Relaxed structures from a DFT study of Sb on Si's site at the extrinsic stacking fault on (111) in SiC (F-43m)

They can include metastable forms and reference structures, such as a clean host or a free molecule. Learned potentials proposed many of the starting structures, and made any amorphous part.

A guest at one site (C120SbSi119, charge +1), relaxed in r2SCAN:
240
Lattice="9.2414 -5.3355 0 0 10.671 0 0 0 25.1666" pbc="T T T"
C 3.081 -0.162 1.819
C 1.4 2.749 1.819
C 4.761 2.749 1.819
C 7.679 -2.659 1.874
C 0.005 0.003 1.877
C 6.156 0.003 1.877
C 9.223 0.015 1.874
C 7.724 2.677 1.874
C 3.081 5.33 1.877
C 6.18 5.351 1.874
C 1.537 7.979 1.874
C 4.625 7.979 1.874
Si 6.161 -3.557 2.509
Si 9.185 -3.558 2.51
Si 4.651 -0.938 2.51
Si 7.697 -0.887 2.51
Sb 3.081 1.779 2.508
Si 6.218 1.777 2.51
Si 7.706 4.449 2.51
Si 1.513 4.497 2.51
Si 4.648 4.497 2.51
Si 0 7.114 2.509
Si 3.081 7.109 2.51
Si 1.511 9.733 2.51
C 6.161 -3.557 4.397
C 1.541 -0.889 4.396
C 4.621 -0.889 4.397
C 7.702 -0.889 4.397
C 0.001 1.779 4.397
C 6.161 1.779 4.397
C 1.541 4.446 4.397
C 4.621 4.446 4.397
C 7.701 4.446 4.397
C 0 7.114 4.397
C 3.081 7.115 4.397
C 3.081 1.779 4.57
Si 6.166 -1.781 5.035
Si 9.239 -1.777 5.034
Si 7.706 0.887 5.035
Si 6.164 3.559 5.034
Si 9.237 3.554 5.035
Si 1.54 6.23 5.035
Si 4.621 6.23 5.035
Si 7.697 6.222 5.035
Si 3.081 8.89 5.034
Si 1.508 0.871 5.078
Si 4.654 0.871 5.078
Si 3.081 3.595 5.078
C 3.081 -1.778 6.915
C 6.163 -1.779 6.916
C 1.531 0.884 6.941
C 4.631 0.884 6.941
C 7.702 0.888 6.916
C 0.001 3.557 6.915
C 3.081 3.569 6.941
C 6.161 3.557 6.915
C 9.24 3.557 6.916
C 1.541 6.226 6.916
C 4.62 6.226 6.916
C 7.701 6.224 6.916
Si 4.622 -2.667 7.549
Si 7.702 -2.669 7.549
Si 7.701 2.667 7.549
Si 0.002 5.336 7.549
Si 6.16 5.336 7.549
Si 1.54 8.004 7.549
Si 3.081 -0.004 7.559
Si 6.17 -0.005 7.561
Si 1.536 2.67 7.559
Si 4.625 2.67 7.559
Si 3.081 5.346 7.561
Si 9.233 5.331 7.561
C 4.621 -2.667 9.43
C 7.702 -2.668 9.43
C 3.081 -0.001 9.435
C 6.165 -0.002 9.437
C 1.54 2.668 9.435
C 4.622 2.668 9.435
C 7.701 2.667 9.43
C 0.001 5.335 9.43
C 3.081 5.34 9.437
C 6.16 5.335 9.43
C 9.238 5.333 9.437
C 1.54 8.004 9.43
Si 6.161 -3.557 10.065
Si 9.24 -3.558 10.068
Si 4.622 -0.89 10.068
Si 7.704 -0.891 10.069
Si 3.081 1.779 10.069
Si 6.163 1.778 10.068
Si 1.541 4.448 10.068
Si 4.621 4.448 10.068
Si 7.699 4.445 10.069
Si 0 7.114 10.065
Si 3.081 7.117 10.069
Si 1.539 9.781 10.068
C 6.161 -3.557 11.953
C 1.54 -0.889 11.955
C 4.621 -0.889 11.955
C 7.703 -0.89 11.955
C 0 1.778 11.955
C 3.081 1.779 11.955
C 6.162 1.778 11.955
C 1.541 4.447 11.955
C 4.621 4.447 11.955
C 7.7 4.446 11.955
C 0 7.114 11.953
C 3.081 7.116 11.955
Si 4.621 -2.667 12.581
Si 7.701 -2.668 12.581
Si -0.001 0 12.58
Si 3.081 0 12.58
Si 6.162 0 12.581
Si 1.54 2.668 12.58
Si 4.621 2.668 12.58
Si 7.701 2.667 12.581
Si 0.001 5.336 12.581
Si 3.081 5.337 12.581
Si 6.161 5.336 12.581
Si 1.54 8.004 12.581
C 4.621 -2.668 14.464
C 7.701 -2.668 14.464
C 0 0 14.464
C 3.081 0 14.463
C 6.161 0 14.464
C 1.54 2.668 14.463
C 4.621 2.668 14.463
C 7.702 2.668 14.464
C 0 5.336 14.464
C 3.081 5.336 14.464
C 6.161 5.336 14.464
C 1.54 8.003 14.464
Si 7.701 -4.446 15.094
Si 3.081 -1.779 15.094
Si 6.161 -1.779 15.094
Si 1.54 0.889 15.093
Si 4.621 0.889 15.093
Si 7.701 0.889 15.094
Si 0 3.557 15.094
Si 3.081 3.557 15.093
Si 6.161 3.557 15.094
Si 1.54 6.225 15.094
Si 4.621 6.225 15.094
Si 0 8.893 15.094
C 7.701 -4.446 16.986
C 3.081 -1.779 16.986
C 6.161 -1.778 16.986
C 1.541 0.89 16.985
C 4.621 0.89 16.985
C 7.701 0.889 16.986
C 0 3.557 16.986
C 3.081 3.557 16.985
C 6.161 3.557 16.986
C 1.54 6.225 16.986
C 4.621 6.225 16.986
C 0 8.893 16.986
Si 4.621 -2.668 17.607
Si 7.701 -2.668 17.607
Si 0.001 0 17.606
Si 3.081 0 17.606
Si 6.161 0 17.606
Si 1.54 2.668 17.606
Si 4.621 2.668 17.606
Si 7.702 2.668 17.607
Si 0 5.336 17.607
Si 3.081 5.335 17.606
Si 6.161 5.336 17.607
Si 1.54 8.003 17.607
C 4.621 -2.668 19.496
C 7.701 -2.667 19.496
C 0.001 0.001 19.494
C 3.081 0 19.495
C 6.16 0.001 19.494
C 1.54 2.668 19.495
C 4.621 2.668 19.495
C 7.702 2.668 19.496
C 0 5.336 19.496
C 3.081 5.334 19.494
C 6.162 5.336 19.496
C 1.54 8.003 19.496
Si 6.161 -3.557 20.118
Si 1.54 -0.889 20.115
Si 4.621 -0.889 20.115
Si 7.699 -0.888 20.115
Si 0 1.779 20.115
Si 3.081 1.779 20.115
Si 6.161 1.779 20.115
Si 1.54 4.446 20.115
Si 4.621 4.446 20.115
Si 7.704 4.448 20.115
Si 0 7.114 20.118
Si 3.081 7.111 20.115
C 6.161 -3.557 22.011
C 1.542 -0.89 22.008
C 4.62 -0.89 22.008
C 7.696 -0.886 22.004
C 0 1.78 22.008
C 3.081 1.779 22.009
C 6.161 1.78 22.008
C 1.539 4.446 22.008
C 4.622 4.446 22.008
C 7.707 4.45 22.004
C 0 7.114 22.011
C 3.081 7.108 22.004
Si 7.703 -4.445 22.629
Si 6.159 -1.778 22.629
Si 9.233 -1.773 22.618
Si 1.54 0.889 22.624
Si 4.622 0.889 22.624
Si 7.7 0.891 22.629
Si 3.081 3.558 22.624
Si 6.17 3.562 22.618
Si 1.54 6.223 22.629
Si 4.622 6.223 22.629
Si 0.002 8.893 22.629
Si 3.081 8.883 22.618
C 7.705 -4.442 24.524
C 6.156 -1.777 24.524
C 9.223 -1.768 24.506
C 1.541 0.89 24.526
C 4.62 0.89 24.526
C 7.698 0.893 24.524
C 3.081 3.556 24.526
C 6.179 3.568 24.506
C 1.539 6.22 24.524
C 4.622 6.22 24.524
C 0.005 8.894 24.524
C 3.081 8.872 24.506
Si 7.693 -2.665 25.145
Si 3.081 -0.031 25.1
Si 6.162 -0.001 25.148
Si 9.235 0.006 25.145
Si 1.513 2.684 25.1
Si 4.648 2.684 25.1
Si 7.71 2.671 25.145
Si 3.081 5.337 25.148
Si 6.168 5.341 25.145
Si 9.24 5.335 25.148
Si 1.539 7.995 25.145
Si 4.623 7.995 25.145

A guest at one site (C120SbSi119, charge +1), relaxed in r2SCAN:
240
Lattice="9.2414 -5.3355 0 0 10.671 0 0 0 25.1666" pbc="T T T"
C 4.621 -2.668 1.881
C 7.701 -2.668 1.881
C 3.08 0 1.881
C 6.161 0 1.881
C 1.54 2.668 1.881
C 4.62 2.668 1.881
C 7.701 2.668 1.881
C 0 5.336 1.881
C 3.081 5.336 1.881
C 6.161 5.335 1.881
C 1.54 8.004 1.881
C 0 0 2.055
Si 6.159 -3.555 2.519
Si 4.626 -0.892 2.519
Si 7.701 -0.884 2.519
Si 3.083 1.78 2.519
Si 6.156 1.776 2.519
Si 4.616 4.444 2.519
Si 1.541 4.452 2.519
Si 0 7.111 2.519
Si 3.085 7.111 2.519
Si 1.573 -0.908 2.562
Si 0 1.816 2.562
Si 7.668 4.427 2.562
C 6.162 -3.557 4.4
C 1.55 -0.895 4.426
C 4.622 -0.89 4.401
C 7.702 -0.888 4.401
C 0 1.79 4.426
C 3.08 1.778 4.4
C 6.16 1.778 4.401
C 1.54 4.448 4.401
C 4.62 4.445 4.401
C 7.691 4.441 4.426
C 0 7.115 4.4
C 3.082 7.114 4.401
Si 7.697 -4.444 5.044
Si 3.09 -1.784 5.047
Si 6.163 -1.778 5.034
Si 1.544 0.892 5.044
Si 4.62 0.888 5.034
Si 7.7 0.89 5.034
Si 0 3.567 5.047
Si 3.079 3.557 5.034
Si 6.152 3.552 5.047
Si 1.541 6.226 5.034
Si 4.621 6.224 5.034
Si 0 8.888 5.044
C 7.7 -4.446 6.921
C 3.085 -1.781 6.923
C 6.162 -1.779 6.915
C 1.541 0.89 6.921
C 4.62 0.889 6.915
C 7.701 0.89 6.915
C 0 3.562 6.923
C 3.08 3.557 6.915
C 6.157 3.555 6.923
C 1.541 6.226 6.915
C 4.621 6.224 6.915
C 0 8.892 6.921
Si 4.624 -2.669 7.549
Si 7.701 -2.666 7.549
Si 0 0 7.549
Si 3.082 -0.001 7.549
Si 6.161 0 7.546
Si 1.54 2.67 7.549
Si 4.618 2.666 7.549
Si 7.7 2.667 7.549
Si 0 5.339 7.549
Si 3.081 5.336 7.546
Si 6.16 5.335 7.549
Si 1.542 8.003 7.549
C 4.622 -2.668 9.43
C 7.701 -2.667 9.43
C 0 0 9.43
C 3.081 0 9.43
C 6.161 0 9.428
C 1.54 2.668 9.43
C 4.619 2.667 9.43
C 7.701 2.668 9.43
C 0 5.337 9.43
C 3.081 5.336 9.428
C 6.161 5.335 9.43
C 1.541 8.003 9.43
Si 6.162 -3.557 10.063
Si 1.541 -0.889 10.062
Si 4.621 -0.889 10.062
Si 7.701 -0.888 10.062
Si 0 1.779 10.062
Si 3.08 1.778 10.063
Si 6.16 1.778 10.062
Si 1.54 4.447 10.062
Si 4.62 4.446 10.062
Si 7.701 4.446 10.062
Si 0 7.115 10.063
Si 3.081 7.114 10.062
C 6.161 -3.557 11.952
C 1.541 -0.889 11.952
C 4.621 -0.889 11.951
C 7.701 -0.889 11.951
C 0 1.779 11.952
C 3.08 1.779 11.952
C 6.161 1.779 11.951
C 1.54 4.447 11.951
C 4.621 4.446 11.951
C 7.701 4.446 11.952
C 0 7.115 11.952
C 3.081 7.114 11.951
Si 4.621 -2.668 12.575
Si 7.701 -2.667 12.575
Si 0 0 12.575
Si 3.081 0 12.575
Si 6.161 0 12.575
Si 1.54 2.668 12.575
Si 4.621 2.668 12.575
Si 7.701 2.668 12.575
Si 0 5.336 12.575
Si 3.081 5.336 12.575
Si 6.161 5.336 12.575
Si 1.54 8.003 12.575
C 4.621 -2.667 14.461
C 7.701 -2.667 14.46
C 0 0 14.46
C 3.081 0 14.46
C 6.161 0 14.46
C 1.541 2.668 14.46
C 4.621 2.668 14.461
C 7.701 2.668 14.46
C 0 5.336 14.461
C 3.081 5.336 14.46
C 6.161 5.336 14.46
C 1.54 8.003 14.46
Si 7.701 -4.446 15.088
Si 3.08 -1.778 15.088
Si 6.161 -1.778 15.089
Si 1.54 0.89 15.088
Si 4.621 0.89 15.089
Si 7.701 0.889 15.089
Si 0 3.557 15.087
Si 3.081 3.558 15.089
Si 6.161 3.558 15.087
Si 1.54 6.225 15.089
Si 4.621 6.225 15.089
Si 0 8.893 15.088
C 7.701 -4.446 16.982
C 3.079 -1.777 16.981
C 6.161 -1.778 16.983
C 1.54 0.89 16.982
C 4.621 0.89 16.983
C 7.701 0.889 16.983
C 0 3.556 16.981
C 3.081 3.558 16.983
C 6.162 3.558 16.981
C 1.54 6.225 16.983
C 4.62 6.225 16.983
C 0 8.893 16.982
Si 4.618 -2.666 17.599
Si 7.701 -2.667 17.6
Si 0 0 17.6
Si 3.081 0 17.6
Si 6.161 0 17.603
Si 1.54 2.668 17.6
Si 4.623 2.669 17.599
Si 7.701 2.668 17.6
Si 0 5.333 17.599
Si 3.081 5.336 17.603
Si 6.161 5.336 17.6
Si 1.54 8.004 17.6
C 4.615 -2.664 19.489
C 7.7 -2.668 19.492
C 0 0 19.493
C 3.081 0.002 19.492
C 6.161 0 19.495
C 1.542 2.667 19.492
C 4.626 2.671 19.489
C 7.702 2.667 19.492
C 0 5.329 19.489
C 3.081 5.336 19.495
C 6.161 5.337 19.492
C 1.539 8.003 19.492
Si 6.153 -3.552 20.103
Si 1.541 -0.889 20.109
Si 4.619 -0.887 20.114
Si 7.701 -0.891 20.114
Si 0 1.78 20.109
Si 3.089 1.784 20.103
Si 6.163 1.779 20.114
Si 1.541 4.445 20.114
Si 4.622 4.448 20.114
Si 7.701 4.446 20.109
Si 0 7.105 20.103
Si 3.079 7.115 20.114
C 6.143 -3.546 21.991
C 1.539 -0.888 22.01
C 4.617 -0.885 22.009
C 7.7 -0.894 22.009
C 0 1.778 22.01
C 3.099 1.789 21.991
C 6.166 1.78 22.009
C 1.542 4.442 22.009
C 7.702 4.447 22.01
C 4.624 4.45 22.009
C 0 7.093 21.991
C 3.075 7.116 22.009
Si 7.674 -4.43 22.584
Si 3.082 -1.779 22.633
Si 6.155 -1.773 22.63
Si 1.568 0.905 22.584
Si 4.629 0.892 22.63
Si 7.7 0.881 22.63
Si 0 3.559 22.633
Si 3.087 3.563 22.63
Si 6.16 3.557 22.633
Si 1.542 6.217 22.63
Si 4.613 6.228 22.63
Si 0 8.861 22.584
C 7.561 -4.365 24.47
C 3.076 -1.775 24.529
C 6.142 -1.763 24.525
C 4.643 0.898 24.525
C 7.697 0.865 24.525
C 1.68 0.97 24.47
C 0 3.552 24.529
C 3.1 3.572 24.525
C 6.166 3.56 24.529
C 1.544 6.201 24.525
C 4.598 6.234 24.525
C 0 8.731 24.47
Si 4.616 -2.665 25.162
Si 7.674 -2.617 25.161
Sb 0 0 25.16
Si 3.138 -0.001 25.161
Si 6.161 0 25.16
Si 7.671 2.619 25.161
Si 1.568 2.718 25.161
Si 4.625 2.67 25.162
Si 0 5.331 25.162
Si 3.081 5.336 25.16
Si 6.104 5.334 25.161
Si 1.57 7.955 25.161
